Relaxed crystal structures

NaW2O5(AsO4) (P212121), relaxed in r2SCAN:
{"group": "P2_12_12_1", "cell": {"a": 4.91, "b": 8.692, "c": 16.615}, "sites": [["Na", "4a", 0.1798, 0.0181, 0.3908], ["W", "4a", 0.1116, 0.109, 0.6547], ["W", "4a", 0.139, 0.6178, 0.4567], ["As", "4a", 0.1307, 0.2292, 0.2293], ["O", "4a", 0.0133, 0.271, 0.1381], ["O", "4a", 0.0481, 0.7514, 0.8991], ["O", "4a", 0.105, 0.6488, 0.7457], ["O", "4a", 0.1051, 0.752, 0.1966], ["O", "4a", 0.1294, 0.4464, 0.8709], ["O", "4a", 0.1355, 0.9726, 0.0823], ["O", "4a", 0.1544, 0.2027, 0.9781], ["O", "4a", 0.2194, 0.4987, 0.0285], ["O", "4a", 0.2207, 0.0453, 0.2437]]}

La2W2O9 (P21/c), relaxed in r2SCAN:
{"group": "P2_1/c", "cell": {"a": 7.72, "b": 10.036, "c": 9.35, "beta": 107.18}, "sites": [["W", "4e", 0.5749, 0.7271, 0.9664], ["W", "4e", 0.9258, 0.7517, 0.2625], ["La", "4e", 0.278, 0.9552, 0.0758], ["La", "4e", 0.2289, 0.5539, 0.1531], ["O", "4e", 0.9906, 0.3773, 0.0974], ["O", "4e", 0.4915, 0.5996, 0.8285], ["O", "4e", 0.7378, 0.8641, 0.1427], ["O", "4e", 0.7674, 0.6249, 0.0802], ["O", "4e", 0.4476, 0.893, 0.8943], ["O", "4e", 0.0936, 0.7795, 0.1621], ["O", "4e", 0.4134, 0.7127, 0.0748], ["O", "4e", 0.0389, 0.5917, 0.3424], ["O", "4e", 0.7392, 0.693, 0.3621]]}

La3WO6Cl3 (P63/m), relaxed in r2SCAN:
{"group": "P6_3/m", "cell": {"a": 9.446, "c": 5.447}, "sites": [["W", "2c", "1/3", "2/3", 0.25], ["La", "6h", 0.4054, 0.0899, 0.25], ["Cl", "6h", 0.1938, 0.2415, 0.25], ["O", "12i", 0.3639, 0.8365, 0.0229]]}

Mg3W4(OH)S8Cl5 (P3), relaxed in r2SCAN:
{"group": "P3", "cell": {"a": 6.315, "c": 12.916}, "sites": [["W", "1a", 0, 0, 0], ["W", "3d", 0.4999, -0.0004, -0.0002], ["S", "1c", "2/3", "1/3", 0.121], ["S", "1c", "2/3", "1/3", 0.8783], ["S", "3d", 0.1665, 0.3336, 0.1213], ["S", "3d", 0.1664, 0.333, 0.8786], ["Mg", "3d", 0.3579, 0.0246, 0.5144], ["Cl", "3d", 0.6666, -0.0091, 0.4075], ["Cl", "1a", 0, 0, 0.6193], ["Cl", "1b", "1/3", "2/3", 0.6193], ["O", "1c", "2/3", "1/3", 0.5793], ["H", "1c", "2/3", "1/3", 0.6541]]}

Mg9W12(OH)2S24Cl16 (P3), relaxed in r2SCAN:
{"group": "P3", "cell": {"a": 10.957, "c": 13.068}, "sites": [["W", "3d", 0.1668, 0.0001, 0.0005], ["W", "3d", 0.6667, 0, 0], ["W", "3d", 0.1666, 0.4998, -0.0003], ["W", "3d", 0.4998, 0.1665, -0.0003], ["S", "1a", 0, 0, 0.1205], ["S", "1b", "1/3", "2/3", 0.1193], ["S", "1c", "2/3", "1/3", 0.1194], ["S", "3d", 0.4997, -0.0002, 0.1196], ["S", "3d", 0.1667, 0.3334, 0.1198], ["S", "3d", 0.3339, 0.167, 0.1199], ["S", "1a", 0, 0, 0.8814], ["S", "1b", "1/3", "2/3", 0.8797], ["S", "1c", "2/3", "1/3", 0.8797], ["S", "3d", 0.5001, -0.0001, 0.8801], ["S", "3d", 0.1664, 0.3327, 0.8802], ["S", "3d", 0.333, 0.1665, 0.8802], ["Mg", "3d", 0.1112, 0.2223, 0.5084], ["Mg", "3d", 0.4365, 0.873, 0.5095], ["Mg", "3d", 0.7693, 0.5387, 0.5097], ["Cl", "1a", 0, 0, 0.6127], ["Cl", "3d", 0.337, -0.0016, 0.6132], ["Cl", "3d", 0.6614, -0.0016, 0.6132], ["Cl", "3d", 0.2261, 0.113, 0.4083], ["Cl", "3d", 0.5585, 0.7792, 0.4011], ["Cl", "3d", 0.8942, 0.4471, 0.4032], ["O", "1b", "1/3", "2/3", 0.5723], ["O", "1c", "2/3", "1/3", 0.5739], ["H", "1b", "1/3", "2/3", 0.6463], ["H", "1c", "2/3", "1/3", 0.6478]]}

Mg9W12(OH)2S24Br16 (P3), relaxed in r2SCAN:
{"group": "P3", "cell": {"a": 11.08, "c": 13.776}, "sites": [["W", "3d", 0.8334, 0.0001, 0.0004], ["W", "3d", 0.3333, 0, 0], ["W", "3d", 0.8334, 0.5, 0.0003], ["W", "3d", 0.5001, 0.8333, 0.0003], ["S", "3d", 0.1667, -0.0002, 0.1131], ["S", "3d", 0.6667, 0, 0.1133], ["S", "3d", 0.1664, 0.5, 0.1129], ["S", "3d", 0.4998, 0.1667, 0.1129], ["S", "3d", 0.1665, -0.0001, 0.8874], ["S", "3d", 0.6668, 0, 0.8879], ["S", "3d", 0.1668, 0.5002, 0.8874], ["S", "3d", 0.5001, 0.1669, 0.8874], ["Mg", "3d", 0.1108, 0.2217, 0.5023], ["Mg", "3d", 0.4349, 0.8701, 0.4996], ["Mg", "3d", 0.7677, 0.5357, 0.5012], ["Br", "1a", 0, 0, 0.6172], ["Br", "3d", 0.3387, -0.001, 0.6136], ["Br", "3d", 0.6599, -0.0011, 0.6128], ["Br", "3d", 0.2258, 0.1129, 0.3938], ["Br", "3d", 0.5606, 0.7805, 0.3839], ["Br", "3d", 0.8953, 0.4478, 0.3861], ["O", "1b", "1/3", "2/3", 0.5578], ["O", "1c", "2/3", "1/3", 0.5604], ["H", "1b", "1/3", "2/3", 0.6279], ["H", "1c", "2/3", "1/3", 0.6305]]}

Mg9W12(OH)2S24Br16 (P3), relaxed in r2SCAN:
{"group": "P3", "cell": {"a": 11.081, "c": 13.634}, "sites": [["W", "3d", 0.1668, 0.0001, 0], ["W", "3d", 0.6667, 0, -0.0004], ["W", "3d", 0.1666, 0.4998, -0.0007], ["W", "3d", 0.4999, 0.1665, -0.0006], ["S", "1a", 0, 0, 0.1142], ["S", "1b", "1/3", "2/3", 0.1132], ["S", "1c", "2/3", "1/3", 0.1133], ["S", "3d", 0.4997, -0.0003, 0.1134], ["S", "3d", 0.1667, 0.3334, 0.1135], ["S", "3d", 0.3338, 0.1669, 0.1137], ["S", "1a", 0, 0, 0.8867], ["S", "1b", "1/3", "2/3", 0.8852], ["S", "1c", "2/3", "1/3", 0.8853], ["S", "3d", 0.5001, 0, 0.8856], ["S", "3d", 0.1664, 0.3328, 0.8857], ["S", "3d", 0.333, 0.1665, 0.8857], ["Mg", "3d", 0.111, 0.222, 0.5066], ["Mg", "3d", 0.435, 0.87, 0.5062], ["Mg", "3d", 0.7677, 0.5355, 0.5077], ["Br", "1a", 0, 0, 0.6213], ["Br", "3d", 0.3383, -0.0012, 0.6203], ["Br", "3d", 0.6605, -0.0012, 0.6203], ["Br", "3d", 0.2263, 0.1131, 0.3976], ["Br", "3d", 0.5593, 0.7796, 0.3885], ["Br", "3d", 0.8949, 0.4475, 0.3914], ["O", "1b", "1/3", "2/3", 0.5652], ["O", "1c", "2/3", "1/3", 0.5679], ["H", "1b", "1/3", "2/3", 0.6361], ["H", "1c", "2/3", "1/3", 0.6388]]}

Mg9W12(OH)2S24I4Cl12 (P3), relaxed in r2SCAN:
{"group": "P3", "cell": {"a": 11.029, "c": 14.179}, "sites": [["W", "3d", 0.8334, 0, 0.0005], ["W", "3d", 0.3334, 0, 0.0004], ["W", "3d", 0.8335, 0.5, 0], ["W", "3d", 0.5001, 0.8333, 0.0004], ["S", "3d", 0.1668, 0, 0.1105], ["S", "3d", 0.6667, 0.0001, 0.1103], ["S", "3d", 0.1666, 0.5, 0.1104], ["S", "3d", 0.5001, 0.1671, 0.1098], ["S", "3d", 0.1669, 0, 0.8908], ["S", "3d", 0.6668, -0.0002, 0.8904], ["S", "3d", 0.1667, 0.5001, 0.8904], ["S", "3d", 0.4999, 0.1666, 0.8901], ["Mg", "3d", 0.1137, 0.2272, 0.5183], ["Mg", "3d", 0.4349, 0.8698, 0.5132], ["Mg", "3d", 0.771, 0.5425, 0.5057], ["I", "1a", 0, 0, 0.6524], ["Cl", "3d", 0.346, 0.0029, 0.6074], ["Cl", "3d", 0.6569, 0.003, 0.6071], ["Cl", "3d", 0.2147, 0.1072, 0.4262], ["Cl", "3d", 0.5602, 0.78, 0.4168], ["I", "3d", 0.9056, 0.4533, 0.3734], ["O", "1b", "1/3", "2/3", 0.5726], ["O", "1c", "2/3", "1/3", 0.5596], ["H", "1b", "1/3", "2/3", 0.6406], ["H", "1c", "2/3", "1/3", 0.6278]]}

Mg9W12(OH)2S24I4Cl12 (P3), relaxed in r2SCAN:
{"group": "P3", "cell": {"a": 11.028, "c": 14.374}, "sites": [["W", "3d", 0.1669, 0, 0], ["W", "3d", 0.6668, 0, -0.001], ["W", "3d", 0.1667, 0.4999, -0.0014], ["W", "3d", 0.4999, 0.1666, -0.0011], ["S", "1a", 0, 0, 0.1087], ["S", "1b", "1/3", "2/3", 0.107], ["S", "1c", "2/3", "1/3", 0.1074], ["S", "3d", 0.4996, -0.0004, 0.1069], ["S", "3d", 0.1671, 0.334, 0.1078], ["S", "3d", 0.334, 0.1671, 0.1079], ["S", "1a", 0, 0, 0.893], ["S", "1b", "1/3", "2/3", 0.89], ["S", "1c", "2/3", "1/3", 0.8904], ["S", "3d", 0.5002, 0.0001, 0.8903], ["S", "3d", 0.1662, 0.3325, 0.8906], ["S", "3d", 0.3328, 0.1662, 0.8908], ["Mg", "3d", 0.1136, 0.2272, 0.5125], ["Mg", "3d", 0.4349, 0.8698, 0.5081], ["Mg", "3d", 0.7712, 0.5423, 0.5011], ["I", "1a", 0, 0, 0.6441], ["Cl", "3d", 0.3458, 0.0027, 0.6009], ["Cl", "3d", 0.6569, 0.0027, 0.6009], ["Cl", "3d", 0.2151, 0.1076, 0.4218], ["Cl", "3d", 0.56, 0.78, 0.4128], ["I", "3d", 0.9048, 0.4524, 0.3703], ["O", "1b", "1/3", "2/3", 0.5666], ["O", "1c", "2/3", "1/3", 0.5545], ["H", "1b", "1/3", "2/3", 0.6337], ["H", "1c", "2/3", "1/3", 0.6217]]}

Mg9W12(OH)2S24IBr9Cl6 (P3), relaxed in r2SCAN:
{"group": "P3", "cell": {"a": 11.045, "c": 13.758}, "sites": [["W", "3d", 0.8334, 0.0001, 0], ["W", "3d", 0.3335, 0, -0.0002], ["W", "3d", 0.8334, 0.5, -0.0003], ["W", "3d", 0.5002, 0.8333, -0.0003], ["S", "3d", 0.1667, -0.0002, 0.1132], ["S", "3d", 0.6666, 0, 0.1132], ["S", "3d", 0.1666, 0.5002, 0.1128], ["S", "3d", 0.5, 0.1669, 0.1128], ["S", "3d", 0.1669, -0.0001, 0.887], ["S", "3d", 0.6669, 0, 0.8867], ["S", "3d", 0.1666, 0.5001, 0.8865], ["S", "3d", 0.5, 0.1668, 0.8865], ["Mg", "3d", 0.1146, 0.229, 0.5055], ["Mg", "3d", 0.4361, 0.8725, 0.4993], ["Mg", "3d", 0.7688, 0.5378, 0.502], ["I", "1a", 0, 0, 0.6406], ["Cl", "3d", 0.342, -0.0024, 0.6001], ["Cl", "3d", 0.6553, -0.0023, 0.5998], ["Br", "3d", 0.2234, 0.1117, 0.3974], ["Br", "3d", 0.5595, 0.78, 0.3829], ["Br", "3d", 0.8933, 0.4468, 0.3853], ["O", "1b", "1/3", "2/3", 0.5583], ["O", "1c", "2/3", "1/3", 0.5625], ["H", "1b", "1/3", "2/3", 0.6285], ["H", "1c", "2/3", "1/3", 0.6327]]}

RbNbW2O9 (Cmm2), relaxed in r2SCAN:
{"group": "Cmm2", "cell": {"a": 7.358, "b": 12.825, "c": 3.977}, "sites": [["Rb", "2a", 0, 0, 0.5], ["Nb", "2b", 0, 0.5, 0.0436], ["W", "4c", 0.25, 0.25, 0.0237], ["O", "2b", 0, 0.5, 0.5922], ["O", "4c", 0.25, 0.25, 0.5835], ["O", "4e", 0, 0.2134, 1.0852], ["O", "8f", 0.3091, 0.109, 1.0949]]}

Mg9W12(OH)2S24Br16 (P3), relaxed in r2SCAN:
{"group": "P3", "cell": {"a": 6.4, "c": 39.796}, "sites": [["W", "1a", 0, 0, 0], ["W", "3d", 0.4998, -0.0003, -0.0001], ["S", "1c", "2/3", "1/3", 0.0389], ["S", "3d", 0.1668, 0.3336, 0.039], ["S", "1c", "2/3", "1/3", 0.9608], ["S", "3d", 0.1665, 0.333, 0.961], ["W", "1c", "2/3", "1/3", 0.1636], ["W", "3d", 0.1667, 0.3333, 0.1636], ["S", "1a", 0, 0, 0.1246], ["S", "3d", 0.5, 0, 0.1246], ["S", "1a", 0, 0, 0.2027], ["S", "3d", 0.5, 0, 0.2027], ["W", "1a", 0, 0, 0.3273], ["W", "3d", 0.5002, 0, 0.3273], ["S", "1c", "2/3", "1/3", 0.2883], ["S", "3d", 0.1665, 0.3334, 0.2883], ["S", "1c", "2/3", "1/3", 0.3664], ["S", "3d", 0.1663, 0.3333, 0.3663], ["Mg", "3d", 0.3335, 0.0001, 0.5006], ["Br", "3d", 0.6666, 0.0004, 0.4614], ["Br", "1a", 0, 0, 0.5393], ["Br", "1b", "1/3", "2/3", 0.5393], ["Br", "1c", "2/3", "1/3", 0.5395], ["Mg", "3d", 0.3627, 0.0294, 0.6682], ["Br", "3d", 0.6667, 0.9891, 0.629], ["Br", "1a", 0, 0, 0.707], ["Br", "1b", "1/3", "2/3", 0.707], ["O", "1c", "2/3", "1/3", 0.6889], ["H", "1c", "2/3", "1/3", 0.7131], ["Mg", "3d", 0.3634, 0.0301, 0.8349], ["Br", "3d", 0.6666, 0.9898, 0.7956], ["Br", "1a", 0, 0, 0.8736], ["Br", "1b", "1/3", "2/3", 0.8736], ["O", "1c", "2/3", "1/3", 0.8557], ["H", "1c", "2/3", "1/3", 0.88]]}

Mg9W12(OH)2S24Br16 (C2), relaxed in r2SCAN:
{"group": "C2", "cell": {"a": 19.189, "b": 11.084, "c": 13.68, "beta": 94.55}, "sites": [["W", "2a", 0, 0.2502, 0], ["W", "2a", 0, 0.75, 0], ["W", "4c", 0.0833, -0.0001, -0.0003], ["W", "4c", 0.0833, 0.5, -0.0002], ["W", "4c", 0.1667, 0.2501, -0.0004], ["W", "4c", 0.1667, 0.7501, -0.0001], ["W", "4c", 0.25, 0, -0.0001], ["S", "4c", 0.0065, 0.4168, 0.1139], ["S", "4c", 0.0066, 0.9166, 0.1139], ["S", "4c", 0.0899, 0.1666, 0.1135], ["S", "4c", 0.0898, 0.6666, 0.1134], ["S", "4c", 0.1731, 0.4166, 0.1138], ["S", "4c", 0.173, 0.9167, 0.1138], ["S", "4c", 0.2563, 0.1667, 0.1135], ["S", "4c", 0.2563, 0.6667, 0.1142], ["S", "4c", 0.3397, 0.4166, 0.1142], ["S", "4c", 0.3397, 0.917, 0.1141], ["S", "4c", 0.4232, 0.1667, 0.1142], ["S", "4c", 0.4232, 0.6667, 0.1144], ["Mg", "2b", 0, 0.0252, 0.5], ["Mg", "2b", 0, 0.3084, 0.5], ["Mg", "2b", 0, 0.6668, 0.5], ["Mg", "4c", 0.1564, 0.1668, 0.5002], ["Mg", "4c", 0.1663, 0.4999, 0.4974], ["Mg", "4c", 0.1663, 0.8338, 0.4974], ["O", "4c", 0.0604, 0.1668, 0.5616], ["H", "4c", 0.0658, 0.1668, 0.6323], ["Br", "4c", 0.0617, 0.4922, 0.6104], ["Br", "4c", 0.0617, 0.8415, 0.6103], ["Br", "4c", 0.2248, 0.0023, 0.6127], ["Br", "4c", 0.2247, 0.3313, 0.6127], ["Br", "4c", 0.2299, 0.6668, 0.6085], ["Br", "4c", 0.3961, 0.1668, 0.6147], ["Br", "4c", 0.3979, 0.5007, 0.6202], ["Br", "4c", 0.3979, 0.833, 0.6201]]}
